Relaxed crystal structures

MgZrSe3 (P63/mmc), relaxed in r2SCAN+rVV10:
{"group": "P6_3/mmc", "cell": {"a": 4.091, "c": 18.479}, "sites": [["Mg", "2c", "1/3", "2/3", 0.25], ["Zr", "2a", 0, 0, 0], ["Se", "2b", 0, 0, 0.25], ["Se", "4f", "1/3", "2/3", 0.0766]]}

MgZrSe3 (Fddd), relaxed in r2SCAN+rVV10:
{"group": "Fddd", "origin": 2, "cell": {"a": 7.706, "b": 10.972, "c": 22.788}, "sites": [["Zr", "16g", 0.125, 0.125, 0.0411], ["Mg", "16g", 0.125, 0.125, 0.8765], ["Se", "16e", 0.8797, 0.125, 0.125], ["Se", "32h", 0.6253, 0.3796, 0.0413]]}

MgZrSe3 (P21/m), relaxed in r2SCAN+rVV10:
{"group": "P2_1/m", "cell": {"a": 6.747, "b": 3.842, "c": 9.283, "beta": 88.96}, "sites": [["Mg", "2e", 0.762, 0.25, 0.008], ["Zr", "2e", 0.3979, 0.25, 0.6673], ["Se", "2e", 0.4206, 0.25, 0.1687], ["Se", "2e", 0.0831, 0.25, 0.8327], ["Se", "2e", 0.7396, 0.25, 0.5008]]}

MgZrSe3 (I41/amd), relaxed in r2SCAN+rVV10:
{"group": "I4_1/amd", "origin": 2, "cell": {"a": 7.85, "c": 33.105}, "sites": [["Mg", "8e", 0, 0.25, 0.2087], ["Mg", "8c", 0, 0, 0], ["Zr", "16h", 0, 0.9804, 0.3313], ["Se", "16h", 0, 0.9843, 0.2517], ["Se", "16h", 0, 0.011, 0.0851], ["Se", "16h", 0, 0.019, 0.4145]]}

MgZrSe3 (Imma), relaxed in r2SCAN+rVV10:
{"group": "Imma", "cell": {"a": 7.806, "b": 23.545, "c": 11.059}, "sites": [["Mg", "4a", 0, 0, 0], ["Mg", "4d", 0.25, 0.25, 0.75], ["Mg", "8h", 0, 0.0854, 0.6258], ["Zr", "8h", 0, 0.1734, 0.999], ["Zr", "8g", 0.25, 0.0875, 0.25], ["Se", "8h", 0, 0.1642, 0.2491], ["Se", "8h", 0, 0.0059, 0.2471], ["Se", "16j", 0.2343, 0.0845, 0.0075], ["Se", "8i", 0.2412, 0.25, 1.0071], ["Se", "8h", 0, 0.1717, 0.7597]]}

MgZrSe3 (P21/m), relaxed in r2SCAN+rVV10:
{"group": "P2_1/m", "cell": {"a": 6.617, "b": 3.819, "c": 74.757, "beta": 88.22}, "sites": [["Mg", "2e", 0.2497, 0.25, 0], ["Mg", "2e", 0.9011, 0.25, 0.0424], ["Mg", "2e", 0.4024, 0.75, 0.0423], ["Mg", "2e", 0.5518, 0.25, 0.0848], ["Mg", "2e", 0.0552, 0.75, 0.0847], ["Mg", "2e", 0.1994, 0.25, 0.1273], ["Mg", "2e", 0.7112, 0.75, 0.1269], ["Mg", "2e", 0.8598, 0.25, 0.1715], ["Zr", "2e", 0.3735, 0.75, 0.1732], ["Zr", "2e", 0.8366, 0.25, 0.2528], ["Zr", "2e", 0.3368, 0.75, 0.2528], ["Zr", "2e", 0.8077, 0.25, 0.3352], ["Zr", "2e", 0.3077, 0.75, 0.3352], ["Zr", "2e", 0.7789, 0.25, 0.4176], ["Zr", "2e", 0.2789, 0.75, 0.4176], ["Zr", "2e", 0.75, 0.25, 0.5], ["Se", "2e", 0.5759, 0.25, 0.0212], ["Se", "2e", 0.0759, 0.75, 0.0212], ["Se", "2e", 0.2276, 0.25, 0.0635], ["Se", "2e", 0.7276, 0.75, 0.0636], ["Se", "2e", 0.8786, 0.25, 0.1058], ["Se", "2e", 0.3805, 0.75, 0.106], ["Se", "2e", 0.5246, 0.25, 0.1481], ["Se", "2e", 0.0311, 0.75, 0.1482], ["Se", "2e", 0.1896, 0.25, 0.1907], ["Se", "2e", 0.6885, 0.75, 0.1905], ["Se", "2e", 0.5107, 0.25, 0.232], ["Se", "2e", 0.0107, 0.75, 0.232], ["Se", "2e", 0.1625, 0.25, 0.2736], ["Se", "2e", 0.6628, 0.75, 0.2736], ["Se", "2e", 0.4818, 0.25, 0.3144], ["Se", "2e", 0.9817, 0.75, 0.3144], ["Se", "2e", 0.1337, 0.25, 0.356], ["Se", "2e", 0.6337, 0.75, 0.356], ["Se", "2e", 0.4529, 0.25, 0.3968], ["Se", "2e", 0.9529, 0.75, 0.3968], ["Se", "2e", 0.1048, 0.25, 0.4384], ["Se", "2e", 0.6048, 0.75, 0.4384], ["Se", "2e", 0.424, 0.25, 0.4792], ["Se", "2e", 0.924, 0.75, 0.4792]]}

MgZrSe3 (P21/m), relaxed in r2SCAN+rVV10:
{"group": "P2_1/m", "cell": {"a": 6.698, "b": 3.819, "c": 74.851, "beta": 89.21}, "sites": [["Mg", "2e", 0.9132, 0.25, 0.0211], ["Mg", "2e", 0.4135, 0.75, 0.0211], ["Mg", "2e", 0.7407, 0.75, 0.0632], ["Mg", "2e", 0.2395, 0.25, 0.0632], ["Mg", "2e", 0.5655, 0.25, 0.1054], ["Mg", "2e", 0.0683, 0.75, 0.1054], ["Mg", "2e", 0.3983, 0.75, 0.148], ["Mg", "2e", 0.8893, 0.25, 0.1472], ["Zr", "2e", 0.2514, 0.25, 0.189], ["Zr", "2e", 0.0656, 0.75, 0.2305], ["Zr", "2e", 0.9087, 0.25, 0.2721], ["Zr", "2e", 0.7418, 0.75, 0.3135], ["Zr", "2e", 0.5776, 0.25, 0.355], ["Zr", "2e", 0.4124, 0.75, 0.3964], ["Zr", "2e", 0.2475, 0.25, 0.4378], ["Zr", "2e", 0.0825, 0.75, 0.4793], ["Se", "2e", 0.25, 0.25, 0], ["Se", "2e", 0.5766, 0.25, 0.0422], ["Se", "2e", 0.0769, 0.75, 0.0421], ["Se", "2e", 0.9032, 0.25, 0.0843], ["Se", "2e", 0.4037, 0.75, 0.0843], ["Se", "2e", 0.2284, 0.25, 0.1266], ["Se", "2e", 0.732, 0.75, 0.1263], ["Se", "2e", 0.5618, 0.25, 0.168], ["Se", "2e", 0.0617, 0.75, 0.1689], ["Se", "2e", 0.9119, 0.25, 0.2099], ["Se", "2e", 0.4007, 0.75, 0.2096], ["Se", "2e", 0.2355, 0.25, 0.251], ["Se", "2e", 0.7403, 0.75, 0.2517], ["Se", "2e", 0.5779, 0.25, 0.293], ["Se", "2e", 0.0722, 0.75, 0.2926], ["Se", "2e", 0.907, 0.25, 0.334], ["Se", "2e", 0.4125, 0.75, 0.3345], ["Se", "2e", 0.2477, 0.25, 0.3759], ["Se", "2e", 0.7422, 0.75, 0.3755], ["Se", "2e", 0.5772, 0.25, 0.4169], ["Se", "2e", 0.0827, 0.75, 0.4173], ["Se", "2e", 0.9177, 0.25, 0.4588], ["Se", "2e", 0.4122, 0.75, 0.4584], ["Se", "2e", 0.2472, 0.25, 0.4998]]}

MgZrSe3 (P21/m), relaxed in r2SCAN+rVV10:
{"group": "P2_1/m", "cell": {"a": 7.735, "b": 3.816, "c": 64.971, "beta": 90.76}, "sites": [["Mg", "2e", 0.1275, 0.25, 0.0209], ["Mg", "2e", 0.6272, 0.25, 0.0211], ["Mg", "2e", 0.3823, 0.75, 0.0631], ["Mg", "2e", 0.8819, 0.75, 0.0632], ["Mg", "2e", 0.1364, 0.25, 0.1044], ["Mg", "2e", 0.637, 0.25, 0.1059], ["Mg", "2e", 0.4041, 0.75, 0.1468], ["Mg", "2e", 0.8799, 0.75, 0.1478], ["Zr", "2e", 0.1212, 0.25, 0.1904], ["Zr", "2e", 0.3939, 0.75, 0.2308], ["Zr", "2e", 0.6419, 0.25, 0.2722], ["Zr", "2e", 0.8889, 0.75, 0.3136], ["Zr", "2e", 0.1361, 0.25, 0.355], ["Zr", "2e", 0.3832, 0.75, 0.3964], ["Zr", "2e", 0.63, 0.25, 0.4378], ["Zr", "2e", 0.8767, 0.75, 0.4793], ["Se", "2e", 0.378, 0.75, 0.0211], ["Se", "2e", 0.8768, 0.75, 0.021], ["Se", "2e", 0.1317, 0.25, 0.0627], ["Se", "2e", 0.6325, 0.25, 0.0635], ["Se", "2e", 0.3824, 0.75, 0.105], ["Se", "2e", 0.8912, 0.75, 0.1055], ["Se", "2e", 0.1451, 0.25, 0.1482], ["Se", "2e", 0.6401, 0.25, 0.1466], ["Se", "2e", 0.3819, 0.75, 0.1897], ["Se", "2e", 0.8903, 0.75, 0.1896], ["Se", "2e", 0.1477, 0.25, 0.2314], ["Se", "2e", 0.6391, 0.25, 0.2308], ["Se", "2e", 0.396, 0.75, 0.2722], ["Se", "2e", 0.8882, 0.75, 0.2722], ["Se", "2e", 0.1352, 0.25, 0.3136], ["Se", "2e", 0.6427, 0.25, 0.3136], ["Se", "2e", 0.3824, 0.75, 0.355], ["Se", "2e", 0.8898, 0.75, 0.355], ["Se", "2e", 0.1369, 0.25, 0.3964], ["Se", "2e", 0.6294, 0.25, 0.3964], ["Se", "2e", 0.3837, 0.75, 0.4378], ["Se", "2e", 0.8763, 0.75, 0.4379], ["Se", "2e", 0.123, 0.25, 0.4793], ["Se", "2e", 0.6304, 0.25, 0.4793]]}

MgZrSe3 (Fddd), relaxed in r2SCAN+rVV10:
{"group": "Fddd", "origin": 2, "cell": {"a": 7.64, "b": 10.722, "c": 23.283}, "sites": [["Mg", "16g", 0.125, 0.125, 0.0447], ["Zr", "16g", 0.125, 0.125, 0.8719], ["Se", "16e", 0.8711, 0.125, 0.125], ["Se", "32h", 0.6197, 0.3747, 0.0439]]}

MgZrSe3 (C2/m), relaxed in r2SCAN+rVV10:
{"group": "C2/m", "cell": {"a": 6.703, "b": 11.394, "c": 6.733, "beta": 109.62}, "sites": [["Zr", "4g", 0, 0.1678, 0], ["Mg", "2b", 0, 0.5, 0], ["Mg", "2c", 0, 0, 0.5], ["Se", "4i", 0.2386, 0, 0.2498], ["Se", "8j", 0.2524, 0.3332, 0.2426]]}

MgZrSe3 (P21/m), relaxed in r2SCAN+rVV10:
{"group": "P2_1/m", "cell": {"a": 6.612, "b": 3.814, "c": 75.724, "beta": 89.94}, "sites": [["Mg", "2e", 0.2506, 0.25, 0], ["Mg", "2e", 0.9173, 0.25, 0.0418], ["Mg", "2e", 0.4151, 0.75, 0.0419], ["Mg", "2e", 0.5848, 0.25, 0.0835], ["Mg", "2e", 0.08, 0.75, 0.0839], ["Mg", "2e", 0.2538, 0.25, 0.1251], ["Mg", "2e", 0.7405, 0.75, 0.1265], ["Mg", "2e", 0.9042, 0.25, 0.1602], ["Zr", "2e", 0.2608, 0.25, 0.2152], ["Zr", "2e", 0.7484, 0.75, 0.2157], ["Zr", "2e", 0.2531, 0.25, 0.2966], ["Zr", "2e", 0.7533, 0.75, 0.2966], ["Zr", "2e", 0.2519, 0.25, 0.378], ["Zr", "2e", 0.7519, 0.75, 0.378], ["Zr", "2e", 0.2506, 0.25, 0.4593], ["Zr", "2e", 0.7506, 0.75, 0.4593], ["Se", "2e", 0.583, 0.25, 0.021], ["Se", "2e", 0.0832, 0.75, 0.0209], ["Se", "2e", 0.249, 0.25, 0.0628], ["Se", "2e", 0.7496, 0.75, 0.0627], ["Se", "2e", 0.9155, 0.25, 0.1049], ["Se", "2e", 0.4152, 0.75, 0.1043], ["Se", "2e", 0.5657, 0.25, 0.1469], ["Se", "2e", 0.0915, 0.75, 0.1468], ["Se", "2e", 0.9208, 0.25, 0.1947], ["Se", "2e", 0.4234, 0.75, 0.1944], ["Se", "2e", 0.5881, 0.25, 0.2362], ["Se", "2e", 0.0868, 0.75, 0.2355], ["Se", "2e", 0.9202, 0.25, 0.276], ["Se", "2e", 0.4201, 0.75, 0.276], ["Se", "2e", 0.5862, 0.25, 0.3171], ["Se", "2e", 0.0863, 0.75, 0.3172], ["Se", "2e", 0.9189, 0.25, 0.3574], ["Se", "2e", 0.4189, 0.75, 0.3574], ["Se", "2e", 0.5849, 0.25, 0.3985], ["Se", "2e", 0.0849, 0.75, 0.3985], ["Se", "2e", 0.9176, 0.25, 0.4388], ["Se", "2e", 0.4176, 0.75, 0.4388], ["Se", "2e", 0.5837, 0.25, 0.4799], ["Se", "2e", 0.0837, 0.75, 0.4799]]}

MgZrSe3 (Imma), relaxed in r2SCAN:
{"group": "Imma", "cell": {"a": 7.85, "b": 23.661, "c": 11.115}, "sites": [["Mg", "4a", 0, 0, 0], ["Mg", "4d", 0.25, 0.25, 0.75], ["Mg", "8h", 0, 0.0855, 0.6252], ["Zr", "8h", 0, 0.1732, 0.9982], ["Zr", "8g", 0.25, 0.0869, 0.25], ["Se", "8h", 0, 0.1629, 0.2473], ["Se", "8h", 0, 0.0057, 0.2472], ["Se", "16j", 0.2343, 0.0845, 0.0079], ["Se", "8i", 0.2386, 0.25, 0.0059], ["Se", "8h", 0, 0.1716, 0.7596]]}

MgZrSe3 (P21/m), relaxed in r2SCAN+rVV10:
{"group": "P2_1/m", "cell": {"a": 6.352, "b": 3.804, "c": 39.522, "beta": 89.78}, "sites": [["Mg", "2e", -0.0011, 0.25, 0.0422], ["Mg", "2e", 0.4999, 0.25, 0.874], ["Mg", "2e", 0.4988, 0.25, 0.0422], ["Mg", "2e", 1.0019, 0.25, 0.8729], ["Zr", "2e", 0.4973, 0.25, 0.707], ["Zr", "2e", 0.4987, 0.25, 0.5414], ["Zr", "2e", 0.4987, 0.25, 0.21], ["Zr", "2e", 0.5036, 0.25, 0.3758], ["Se", "2e", 0.2497, 0.25, 0.5967], ["Se", "2e", 0.255, 0.25, 0.763], ["Se", "2e", 0.2515, 0.25, 0.9298], ["Se", "2e", 0.2452, 0.25, 0.0985], ["Se", "2e", 0.2547, 0.25, 0.4311], ["Se", "2e", 0.2556, 0.25, 0.2658], ["Se", "2e", 0.7441, 0.25, 0.6515], ["Se", "2e", 0.7457, 0.25, 0.8173], ["Se", "2e", 0.7479, 0.25, 0.4862], ["Se", "2e", 0.7503, 0.25, 0.9859], ["Se", "2e", 0.7493, 0.25, 0.1543], ["Se", "2e", 0.7509, 0.25, 0.3203]]}

MgZrSe3 (P21/m), relaxed in r2SCAN+rVV10:
{"group": "P2_1/m", "cell": {"a": 6.346, "b": 3.803, "c": 79.051, "beta": 89.91}, "sites": [["Mg", "2e", -0.0003, 0.25, 0.0211], ["Mg", "2e", 0.4997, 0.25, 0.0211], ["Mg", "2e", -0.001, 0.75, 0.0633], ["Mg", "2e", 0.499, 0.75, 0.0633], ["Mg", "2e", -0.002, 0.25, 0.1055], ["Mg", "2e", 0.4981, 0.25, 0.1055], ["Mg", "2e", -0.0018, 0.75, 0.1479], ["Mg", "2e", 0.5001, 0.75, 0.1474], ["Zr", "2e", 0.4994, 0.25, 0.1894], ["Zr", "2e", 0.5035, 0.75, 0.2309], ["Zr", "2e", 0.5051, 0.25, 0.2723], ["Zr", "2e", 0.5043, 0.75, 0.3137], ["Zr", "2e", 0.5031, 0.25, 0.3551], ["Zr", "2e", 0.502, 0.75, 0.3965], ["Zr", "2e", 0.5011, 0.25, 0.4379], ["Zr", "2e", 0.5003, 0.75, 0.4793], ["Se", "2e", 0.2492, 0.25, 0.0492], ["Se", "2e", 0.7501, 0.25, 0.993], ["Se", "2e", 0.2485, 0.75, 0.0914], ["Se", "2e", 0.7494, 0.75, 0.0352], ["Se", "2e", 0.2451, 0.25, 0.1337], ["Se", "2e", 0.7488, 0.25, 0.0774], ["Se", "2e", 0.2546, 0.75, 0.1757], ["Se", "2e", 0.748, 0.75, 0.1195], ["Se", "2e", 0.2562, 0.25, 0.2173], ["Se", "2e", 0.7497, 0.25, 0.1616], ["Se", "2e", 0.2569, 0.75, 0.2586], ["Se", "2e", 0.746, 0.75, 0.2029], ["Se", "2e", 0.2569, 0.25, 0.2999], ["Se", "2e", 0.7521, 0.25, 0.2446], ["Se", "2e", 0.2558, 0.75, 0.3413], ["Se", "2e", 0.7525, 0.75, 0.2861], ["Se", "2e", 0.2547, 0.25, 0.3827], ["Se", "2e", 0.7516, 0.25, 0.3275], ["Se", "2e", 0.2537, 0.75, 0.4241], ["Se", "2e", 0.7504, 0.75, 0.3689], ["Se", "2e", 0.2529, 0.25, 0.4655], ["Se", "2e", 0.7494, 0.25, 0.4103], ["Se", "2e", 0.2522, 0.75, 0.5069], ["Se", "2e", 0.7485, 0.75, 0.4517]]}
